Relaxed point defects in IrEr2K3S6 (C2/m)

Each is one defect in a periodic cell, named by the atoms that it adds and removes. Nearby atoms may have rearranged, and its site needn't be the most stable one. Unless it was free, the lattice is the bulk crystal's, which may come from another functional.

Er in place of one S atom (Er9Ir4K12S23, charge -1), loosely relaxed in r2SCAN:
48
Lattice="-5.5625 -5.7759 7.3181 -5.5625 5.7759 7.3181 -7.7508 -5.7759 -7.2908" pbc="T T T"
K -9.02 -3.832 -3.601
S -8.06 -1.905 -1.376
S -11.13 -7.503 -1.34
S -8.004 -5.687 -1.342
S -11.154 -3.971 -1.324
Er -6.669 -3.694 0.026
Er -3.514 -1.835 -0.009
Ir -10.041 -5.73 0.078
Er -10.196 -2.034 0.149
Ir -0.108 -0.009 0.081
Er -7.076 0.082 0.505
S -12.44 -9.79 1.457
S -8.988 -7.49 1.458
S -12.083 -5.751 1.462
S -9.013 -4.001 1.497
S -12.457 -1.806 1.534
S -2.169 -0.015 1.489
S -5.687 -1.907 1.804
K -11.158 -7.982 3.376
K -7.481 -5.748 3.565
K -11.186 -0.013 3.721
K -4.523 0.06 3.749
K -14.392 -5.711 3.751
K -11.206 -3.853 3.779
K -4.41 -3.831 3.793
K -7.931 -2.114 3.804
K -14.567 -1.928 3.756
K -7.872 2.113 3.788
S -9.577 -5.632 5.596
Ir -11.497 -6.768 5.919
S -6.925 -0.006 5.888
S -6.588 -3.974 6.011
S -13.442 -3.8 5.998
S -9.973 -1.781 5.992
S -9.93 1.707 6.027
S -6.642 3.984 5.983
S -16.907 -5.767 6.106
Er -8.904 -3.822 7.408
Er -15.698 -3.712 7.38
Er -12.263 -1.785 7.371
Er -5.686 -1.848 7.36
Ir -8.91 -0.026 7.37
Er -5.741 1.917 7.372
S -7.879 -1.769 8.843
S -10.914 0.062 8.757
S -7.968 1.783 8.766
S -11.179 -3.763 8.928
K -9.991 -1.878 11.102

Er in place of one S atom (Er9Ir4K12S23, charge -3), loosely relaxed in r2SCAN:
48
Lattice="-5.5625 -5.7759 7.3181 -5.5625 5.7759 7.3181 -7.7508 -5.7759 -7.2908" pbc="T T T"
Er -7.75 -5.249 -6.616
K -8.799 -3.976 -3.054
S -4.692 -3.524 -1.617
S -10.999 -7.475 -1.297
S -7.765 -1.657 -1.272
S -7.871 -5.876 -1.236
S -11.043 -3.99 -1.216
Er -6.68 -3.769 0.046
Er -3.486 -1.865 -0.003
Er -10.219 -1.727 -0.008
Ir -9.958 -5.728 0.08
Ir -6.699 0.078 0.114
S -12.012 -5.562 1.404
S -8.989 -3.899 1.429
S -8.915 -7.488 1.512
S -5.736 -1.729 1.506
S -8.82 0.056 1.467
S -2.367 -0.091 1.698
S -14.668 -8.438 1.844
S -12.278 -1.775 1.862
K -14.234 -5.778 3.491
K -11.249 -7.481 3.612
K -7.969 1.956 3.625
K -7.665 -5.664 3.697
K -4.449 -3.678 3.693
K -7.861 -1.913 3.691
K -10.988 -3.74 3.783
K -14.534 -2.104 3.805
K -4.629 0.091 3.82
K -11.036 0.091 3.875
S -16.314 -5.542 5.594
S -6.926 3.761 5.673
S -6.607 -3.728 5.912
S -6.966 0.116 5.942
S -10.095 -5.575 6.013
S -13.146 -3.896 5.972
S -9.873 -1.763 6
Er -5.59 -1.593 7.261
Er -5.626 2.251 7.337
Er -15.385 -3.753 7.366
Ir -8.869 -0.129 7.426
Er -8.78 -3.671 7.465
Er -12.052 -1.854 7.473
S -7.924 1.764 8.697
S -11.191 -3.945 8.845
S -10.874 0.094 8.809
K -9.571 -1.951 10.632
Ir -10.548 -0.858 13.3

Er in place of one S atom (Er9Ir4K12S23, charge +2, atomic moments summing to 0.6 μB), loosely relaxed in r2SCAN:
48
Lattice="-5.5625 -5.7759 7.3181 -5.5625 5.7759 7.3181 -7.7508 -5.7759 -7.2908" pbc="T T T"
K -8.98 -3.671 -3.136
S -7.927 -5.779 -1.365
S -10.976 -7.58 -1.323
S -11.083 -4.01 -1.275
S -7.603 -1.752 -1.316
Ir -13.177 -0.21 -0.086
Ir -9.991 -5.776 0.034
Er -3.335 -1.967 -0.045
Ir -6.618 0.022 0.046
Er -6.642 -3.864 0.091
Er -9.96 -1.928 0.083
Er -13.496 -9.788 1.362
S -8.977 -7.543 1.396
S -12.034 -5.703 1.405
S -8.955 -4.034 1.443
S -5.598 -1.753 1.426
S -1.951 -0.058 1.445
S -8.663 -0.016 1.447
S -12.217 -1.747 1.498
K -7.909 2.049 3.534
K -7.753 -2.004 3.642
K -4.415 0.035 3.646
K -11.019 -7.65 3.711
K -14.36 -5.768 3.677
K -7.685 -5.702 3.702
K -11.08 -3.766 3.672
K -4.399 -3.779 3.684
K -14.394 -2.038 3.746
K -11.008 0.007 3.731
S -6.963 0.221 5.74
S -6.755 3.809 5.688
S -16.742 -5.822 5.905
S -10.156 -5.77 5.932
S -9.854 -1.786 5.949
S -13.179 -3.999 5.952
S -9.917 1.684 6.013
S -6.391 -3.949 6.11
Er -5.591 -1.373 7.003
Er -15.411 -3.913 7.302
Er -8.993 -3.859 7.3
Ir -8.812 -0.03 7.331
Er -5.617 2.166 7.315
Er -12.201 -1.875 7.372
S -7.622 -1.897 8.733
S -7.854 1.768 8.733
S -11.18 -3.973 8.761
S -10.829 -0.026 8.769
K -9.984 -2.009 10.986

Er in place of one S atom (Er9Ir4K12S23, charge +4, atomic moments summing to 0.8 μB), loosely relaxed in r2SCAN:
48
Lattice="-5.5625 -5.7759 7.3181 -5.5625 5.7759 7.3181 -7.7508 -5.7759 -7.2908" pbc="T T T"
K -9.028 -3.694 -3.111
S -7.938 -5.78 -1.365
S -10.993 -7.642 -1.303
S -7.6 -1.76 -1.327
S -11.101 -4.034 -1.24
Ir -13.147 -0.254 -0.079
Ir -10.015 -5.827 0.034
Er -3.38 -1.978 0.034
Ir -6.617 0.022 0.041
Er -6.64 -3.873 0.101
Er -13.354 -3.643 0.089
Er -9.899 -1.962 0.099
Er -13.673 -9.662 1.262
S -9.026 -7.598 1.368
S -12.044 -5.847 1.392
S -8.959 -4.081 1.428
S -5.629 -1.75 1.449
S -12.191 -1.725 1.507
S -8.659 -0.001 1.462
S -1.933 -0.011 1.468
K -7.871 2.144 3.54
K -11.042 -3.814 3.629
K -7.774 -1.987 3.64
K -4.407 0.039 3.64
K -14.352 -5.779 3.664
K -7.699 -5.725 3.666
K -4.404 -3.798 3.687
K -10.99 -7.656 3.771
K -14.396 -2.028 3.759
K -10.993 -0.019 3.779
S -6.985 0.355 5.732
S -6.698 3.949 5.831
S -10.157 -5.809 5.941
S -13.063 -4 5.893
S -16.749 -5.843 5.955
S -9.842 -1.762 5.955
S -9.903 1.724 6.012
S -6.418 -3.986 6.095
Er -5.637 -1.336 6.876
Er -15.232 -3.94 7.191
Er -9.088 -3.877 7.278
Ir -8.809 0.01 7.317
Er -12.185 -1.838 7.369
S -7.636 -1.865 8.665
S -11.21 -3.971 8.764
S -10.813 -0.021 8.77
S -7.851 1.774 8.763
K -9.981 -2.017 10.984

Er in place of one S atom (Er9Ir4K12S23, charge -2, atomic moments summing to 0.6 μB), loosely relaxed in r2SCAN:
48
Lattice="-5.5625 -5.7759 7.3181 -5.5625 5.7759 7.3181 -7.7508 -5.7759 -7.2908" pbc="T T T"
K -8.827 -4 -3.035
S -4.696 -3.549 -1.622
S -11.02 -7.51 -1.259
S -7.761 -1.65 -1.276
S -7.882 -5.896 -1.23
S -11.061 -4.003 -1.215
Er -6.689 -3.783 0.04
Er -3.495 -1.901 0.006
Er -10.21 -1.755 -0.011
Ir -9.976 -5.738 0.083
Er -13.332 -11.033 0.668
S -12.032 -5.563 1.397
S -8.997 -3.909 1.417
S -8.936 -7.495 1.516
S -5.749 -1.728 1.495
S -8.771 0.036 1.461
S -2.353 -0.106 1.678
S -14.549 -8.486 1.835
S -12.25 -1.724 1.857
K -14.257 -5.789 3.499
K -11.255 -7.464 3.629
K -7.959 1.977 3.606
K -7.668 -5.657 3.687
K -4.45 -3.671 3.702
K -7.865 -1.916 3.688
K -10.98 -3.74 3.764
K -14.527 -2.097 3.801
K -4.622 0.078 3.812
K -10.998 0.077 3.885
S -16.346 -5.528 5.649
S -6.964 3.773 5.674
S -6.619 -3.714 5.902
S -7.009 0.171 5.922
S -13.105 -3.9 5.977
S -9.866 -1.768 6.011
S -10.162 -5.589 6.06
Er -5.651 -1.526 7.212
Er -15.308 -3.755 7.335
Er -5.638 2.271 7.332
Ir -12.244 -5.686 7.422
Ir -8.877 -0.115 7.431
Er -8.777 -3.673 7.487
Er -12.028 -1.824 7.491
S -7.922 1.764 8.713
S -10.872 0.11 8.828
S -11.173 -3.934 8.85
K -9.517 -1.932 10.628
Ir -10.575 -0.877 13.285

Er in place of one K atom (Er9Ir4K11S24, charge +2), loosely relaxed in r2SCAN:
48
Lattice="-5.5625 -5.7759 7.3181 -5.5625 5.7759 7.3181 -7.7508 -5.7759 -7.2908" pbc="T T T"
K -8.869 -3.876 -3.642
S -7.715 -1.702 -1.646
S -11.052 -7.512 -1.349
S -8.057 -5.773 -1.335
S -11.051 -4.036 -1.348
Er -10.014 -1.906 -0.056
Er -6.66 -3.847 -0.017
Er -3.325 -1.932 0.031
Er -13.286 -7.666 0.107
Ir -10.018 -5.774 0.061
Er -13.285 -3.881 0.106
S -5.699 -1.711 1.316
S -8.703 0.002 1.305
S -1.919 0.003 1.34
S -12.25 -9.813 1.381
S -8.962 -7.58 1.357
S -8.961 -3.967 1.357
S -12.25 -1.734 1.382
S -12.203 -5.774 1.735
K -4.604 -3.688 3.648
K -10.957 -7.842 3.676
Er -14.465 -5.778 3.743
K -7.778 -5.774 3.67
K -10.955 -3.703 3.676
K -14.43 -1.892 3.675
K -7.782 -1.939 3.665
K -11.046 0.004 3.651
K -4.517 0.004 3.686
K -7.779 1.943 3.663
S -16.613 -5.774 5.577
S -13.28 -4.072 5.668
S -10.141 -5.774 5.918
S -6.588 -3.966 5.975
S -9.852 -1.712 6.016
S -6.856 0.002 6.023
S -9.852 1.718 6.015
S -6.589 3.97 5.975
Ir -12.255 -5.774 7.179
Er -15.576 -3.865 7.262
Er -8.887 -3.84 7.348
Er -12.223 -1.921 7.302
Ir -8.858 0.003 7.474
S -11.262 -4.06 8.632
S -10.974 0.002 8.739
S -7.836 -1.695 8.984
S -7.833 1.697 8.986
K -10.167 -2.083 10.967
Ir -11.1 0.002 14.587

Er in place of one K atom (Er9Ir4K11S24, charge +1, atomic moments summing to 0.8 μB), loosely relaxed in r2SCAN:
48
Lattice="-5.5625 -5.7759 7.3181 -5.5625 5.7759 7.3181 -7.7508 -5.7759 -7.2908" pbc="T T T"
K -8.853 -3.87 -3.636
S -7.642 -1.731 -1.643
S -11.059 -7.522 -1.366
S -11.058 -4.026 -1.366
S -8.053 -5.774 -1.333
Er -10.002 -1.883 -0.127
Er -6.639 -3.844 -0.025
Er -13.291 -7.703 0.085
Ir -10.039 -5.774 0.052
Er -13.292 -3.842 0.084
Er -3.294 -1.872 0.096
Ir -0.256 0.004 0.138
S -8.98 -7.596 1.321
S -8.979 -3.951 1.32
S -5.747 -1.74 1.332
S -8.717 0.002 1.287
S -12.273 -9.838 1.362
S -12.273 -1.707 1.362
S -12.148 -5.773 1.685
S -2.308 0.002 1.661
Er -14.318 -5.774 3.639
K -7.786 -5.773 3.642
K -10.919 -7.864 3.667
K -10.918 -3.682 3.667
K -4.565 -3.718 3.661
K -7.787 -1.95 3.685
K -14.415 -1.901 3.681
K -11.069 0.004 3.664
K -4.608 0.002 3.702
K -7.787 1.957 3.684
S -16.3 -5.775 5.338
S -13.205 -4.041 5.674
S -10.127 -5.773 5.928
S -6.639 -3.98 5.983
S -9.843 -1.722 6.035
S -6.846 0.003 6.016
S -9.842 1.727 6.035
S -6.641 3.987 5.984
Ir -12.248 -5.774 7.186
Er -15.563 -3.889 7.191
Er -12.202 -1.928 7.294
Er -8.854 -3.899 7.415
Ir -8.84 0.002 7.469
S -11.309 -4.032 8.65
S -10.958 0.002 8.746
S -7.795 -1.704 8.962
S -7.794 1.707 8.962
K -10.128 -2.056 10.979

Ir in place of one S atom (Er8Ir5K12S23, charge +1, atomic moments summing to 1.8 μB), loosely relaxed in r2SCAN:
48
Lattice="-5.5625 -5.7759 7.3181 -5.5625 5.7759 7.3181 -7.7508 -5.7759 -7.2908" pbc="T T T"
Ir -7.747 -5.774 -7.281
K -8.875 -3.767 -3.654
S -11.022 -7.515 -1.412
S -7.981 -5.773 -1.404
S -11.021 -4.033 -1.412
S -7.659 -1.763 -1.368
Ir -10.002 -5.774 0.013
Er -6.664 -3.887 0.014
Er -10.051 -1.973 -0.047
Er -3.288 -1.924 0.01
Ir -6.668 0.002 0.039
S -12.277 -9.794 1.412
S -8.983 -7.531 1.4
S -12.023 -5.774 1.447
S -8.983 -4.016 1.4
S -12.278 -1.752 1.414
S -5.642 -1.77 1.395
Ir -8.565 0.001 1.391
S -2.032 0.003 1.43
K -4.462 0.003 3.638
K -11.1 -7.782 3.666
K -14.44 -5.776 3.688
K -7.754 -5.772 3.662
K -11.101 -3.764 3.667
K -4.441 -3.767 3.662
K -7.737 -2.102 3.737
K -14.437 -2.005 3.666
K -7.738 2.105 3.734
K -11.234 0.005 3.775
S -16.87 -5.774 5.905
S -10.183 -5.773 5.911
S -13.221 -4.009 5.95
S -6.567 -4.004 5.935
S -9.904 -1.766 5.934
S -6.864 0.003 5.889
S -9.903 1.772 5.935
S -6.567 4.008 5.934
Er -15.612 -3.799 7.271
Er -8.85 -3.846 7.328
Er -12.227 -1.883 7.332
Er -5.565 -1.887 7.316
Ir -8.882 0.003 7.322
Er -5.565 1.893 7.316
S -11.205 -4.001 8.711
S -7.874 -1.768 8.72
S -10.912 0.002 8.748
S -7.874 1.772 8.721
K -10.003 -2.006 10.979

Ir in place of one S atom (Er8Ir5K12S23, charge -1), loosely relaxed in r2SCAN:
48
Lattice="-5.5625 -5.7759 7.3181 -5.5625 5.7759 7.3181 -7.7508 -5.7759 -7.2908" pbc="T T T"
K -8.871 -3.762 -3.609
S -10.999 -7.561 -1.377
S -7.951 -5.773 -1.403
S -11.001 -3.984 -1.377
S -7.635 -1.743 -1.371
Er -13.283 -7.685 0.023
Ir -9.988 -5.772 0.014
Er -13.285 -3.864 0.024
Er -6.682 -3.843 0.021
Er -3.337 -1.895 0.001
Ir -0.021 0.002 0.013
Er -9.978 -1.798 0.09
S -12.334 -9.783 1.443
S -8.985 -7.533 1.401
S -8.984 -4.012 1.401
S -12.333 -1.765 1.443
S -5.626 -1.777 1.421
S -2.052 0.002 1.445
S -12.009 -5.774 1.455
Ir -8.639 0.001 1.469
K -11.089 -7.789 3.676
K -14.438 -5.776 3.697
K -7.729 -5.772 3.654
K -11.088 -3.757 3.676
K -4.436 -3.753 3.658
K -7.754 -2.073 3.716
K -14.432 -2.011 3.709
K -11.058 0.005 3.655
K -4.462 0 3.682
K -7.754 2.077 3.716
S -10.05 -5.774 5.816
S -16.904 -5.775 5.89
S -13.196 -4.028 5.947
S -6.568 -3.992 5.932
S -9.915 -1.768 5.945
S -6.863 0.002 5.911
S -9.914 1.774 5.946
S -6.567 3.996 5.932
Ir -12.135 -5.773 7.289
Er -8.901 -3.877 7.318
Er -12.245 -1.925 7.341
Ir -8.891 0.002 7.333
Er -15.538 -3.973 7.409
S -11.189 -3.994 8.739
S -7.864 -1.774 8.714
S -10.927 0.004 8.748
S -7.864 1.777 8.715
K -9.999 -2.015 10.974

Ir in place of one S atom (Er8Ir5K12S23, charge -3), loosely relaxed in r2SCAN:
48
Lattice="-5.5625 -5.7759 7.3181 -5.5625 5.7759 7.3181 -7.7508 -5.7759 -7.2908" pbc="T T T"
K -8.89 -3.754 -3.571
S -11.017 -7.57 -1.371
S -7.958 -5.774 -1.387
S -11.016 -3.977 -1.37
S -7.605 -1.728 -1.358
Er -13.285 -7.714 0.031
Ir -9.988 -5.773 0.021
Er -13.286 -3.833 0.031
Er -6.692 -3.81 0.026
Er -3.397 -1.843 -0.044
Ir -0.056 0.002 0.007
Er -9.957 -1.74 0.178
S -8.986 -7.534 1.411
S -8.985 -4.013 1.411
Ir -8.565 0.002 1.357
S -2.084 0.002 1.443
S -12.409 -9.773 1.472
S -12.015 -5.773 1.465
S -12.409 -1.774 1.473
S -5.6 -1.784 1.456
K -7.618 -5.775 3.598
K -11.082 -7.813 3.667
K -14.435 -5.776 3.704
K -11.08 -3.733 3.667
K -4.423 -3.749 3.659
K -14.455 -2.02 3.747
K -7.827 -1.991 3.687
K -11.121 0.006 3.66
K -4.493 0.004 3.713
K -7.826 1.995 3.687
S -9.858 -5.775 5.624
S -16.92 -5.773 5.915
S -6.565 -3.97 5.906
S -6.874 0.002 5.938
S -6.565 3.976 5.908
S -13.166 -4.044 5.959
S -9.945 -1.782 5.958
S -9.943 1.785 5.96
Ir -11.917 -5.773 7.242
Er -8.958 -3.929 7.272
Er -12.254 -1.961 7.345
Ir -8.903 0.001 7.354
Er -15.519 -4.03 7.496
S -7.871 -1.788 8.707
S -7.87 1.791 8.708
S -11.161 -3.986 8.773
S -10.932 0.002 8.752
K -9.987 -2.019 10.979

Ir in place of one S atom (Er8Ir5K12S23, charge -2, atomic moments summing to 0.7 μB), loosely relaxed in r2SCAN:
48
Lattice="-5.5625 -5.7759 7.3181 -5.5625 5.7759 7.3181 -7.7508 -5.7759 -7.2908" pbc="T T T"
K -8.888 -3.762 -3.593
S -11.004 -7.568 -1.364
S -7.956 -5.774 -1.391
S -11.004 -3.98 -1.363
S -7.624 -1.741 -1.37
Er -13.287 -7.697 0.028
Ir -9.989 -5.773 0.022
Er -13.288 -3.849 0.027
Er -6.687 -3.826 0.024
Er -3.379 -1.861 -0.03
Ir -0.036 0.002 0.008
Er -9.954 -1.758 0.153
S -8.981 -7.533 1.405
S -8.981 -4.014 1.405
S -5.614 -1.782 1.438
Ir -8.599 0.002 1.439
S -2.07 0.002 1.436
S -12.376 -9.772 1.453
S -12.015 -5.773 1.459
S -12.377 -1.774 1.454
K -7.652 -5.773 3.618
K -11.084 -7.797 3.671
K -14.436 -5.776 3.694
K -4.425 -3.75 3.66
K -11.083 -3.748 3.671
K -14.451 -2.013 3.725
K -7.796 -2.045 3.704
K -11.125 0.005 3.668
K -4.475 0.001 3.7
K -7.798 2.046 3.706
S -9.912 -5.774 5.689
S -16.9 -5.773 5.913
S -13.186 -4.03 5.948
S -6.56 -3.978 5.923
S -6.869 0.002 5.918
S -6.561 3.984 5.924
S -9.932 -1.772 5.952
S -9.931 1.778 5.954
Ir -12.039 -5.774 7.259
Er -8.94 -3.911 7.287
Er -12.249 -1.945 7.344
Ir -8.898 0.002 7.337
Er -15.515 -4.013 7.471
S -7.873 -1.781 8.704
S -10.928 0.003 8.747
S -7.873 1.785 8.704
S -11.176 -3.99 8.756
K -9.989 -2.017 10.979

Ir in place of one K atom (Er8Ir5K11S24, charge +2), loosely relaxed in r2SCAN:
48
Lattice="-5.5625 -5.7759 7.3181 -5.5625 5.7759 7.3181 -7.7508 -5.7759 -7.2908" pbc="T T T"
S -10.939 -7.583 -1.361
S -7.958 -5.742 -1.354
S -10.94 -4.035 -1.344
S -7.628 -1.731 -1.272
Ir -9.986 -5.809 0.045
Er -13.232 -3.879 0.031
Er -3.339 -2.005 -0.012
Er -9.958 -1.948 0.019
Er -6.707 -3.848 0.06
Ir -6.632 0.032 0.058
S -12.574 -9.873 1.405
S -9.024 -7.607 1.45
S -12.046 -5.852 1.434
S -8.985 -4.045 1.449
S -12.289 -1.776 1.41
S -5.588 -1.73 1.43
S -1.873 0.169 1.408
S -8.696 0 1.478
Ir -14.698 -9.167 1.947
K -11.118 -3.813 3.64
K -7.767 -2.01 3.639
K -4.262 0.068 3.632
K -11.273 -7.905 3.671
K -7.796 -5.85 3.662
K -4.406 -3.782 3.669
K -14.38 -1.905 3.723
K -11.245 0.038 3.741
K -7.766 1.985 3.656
K -14.342 -5.804 3.803
S -6.592 -4.04 5.836
S -10.222 -5.866 5.901
S -16.802 -5.783 5.933
S -6.87 0.002 5.899
S -6.602 3.953 5.928
S -13.171 -3.97 5.963
S -9.911 -1.739 5.95
S -9.875 1.698 6.01
Er -9.033 -3.925 7.149
Er -5.494 -1.871 7.127
Er -15.405 -3.912 7.293
Er -12.261 -1.851 7.397
Ir -8.837 -0.052 7.391
S -11.15 -3.95 8.75
S -7.986 -1.561 8.843
S -10.894 0.017 8.785
S -7.815 1.776 8.754
K -9.988 -2.08 11.119
Ir -11.113 -0.036 14.58

Ir in place of one K atom (Er8Ir5K11S24, charge +1, atomic moments summing to 0.8 μB), loosely relaxed in r2SCAN:
48
Lattice="-5.5625 -5.7759 7.3181 -5.5625 5.7759 7.3181 -7.7508 -5.7759 -7.2908" pbc="T T T"
S -10.947 -7.58 -1.366
S -7.952 -5.741 -1.347
S -10.944 -4.033 -1.335
S -7.632 -1.735 -1.275
Er -13.242 -3.887 0.032
Er -3.323 -1.965 -0.013
Er -9.962 -1.947 0.023
Ir -9.978 -5.805 0.055
Er -6.694 -3.839 0.058
Ir -6.635 0.031 0.059
S -12.537 -9.895 1.406
S -12.038 -5.852 1.439
S -12.282 -1.792 1.42
S -5.585 -1.728 1.437
S -1.872 0.123 1.391
S -9.02 -7.609 1.458
S -8.976 -4.036 1.458
S -8.705 0.001 1.475
Ir -14.712 -9.163 1.886
K -7.764 -2.004 3.649
K -4.238 0.076 3.627
K -11.284 -7.916 3.668
K -7.796 -5.853 3.663
K -11.122 -3.809 3.651
K -4.397 -3.788 3.665
K -14.382 -1.9 3.723
K -11.241 0.038 3.744
K -7.766 1.968 3.658
K -14.336 -5.805 3.799
S -6.576 -4.058 5.823
S -16.79 -5.797 5.917
S -10.222 -5.848 5.898
S -6.871 -0.005 5.908
S -6.598 3.923 5.901
S -13.201 -3.97 5.975
S -9.914 -1.732 5.951
S -9.885 1.74 5.989
Er -9.004 -3.904 7.167
Er -5.51 -1.894 7.155
Ir -5.54 5.701 7.245
Er -15.457 -3.903 7.31
Er -12.261 -1.858 7.397
Ir -8.858 -0.013 7.381
S -11.15 -3.953 8.748
S -10.911 0.023 8.786
S -7.822 1.797 8.751
S -8.004 -1.524 8.883
K -9.972 -2.096 11.112
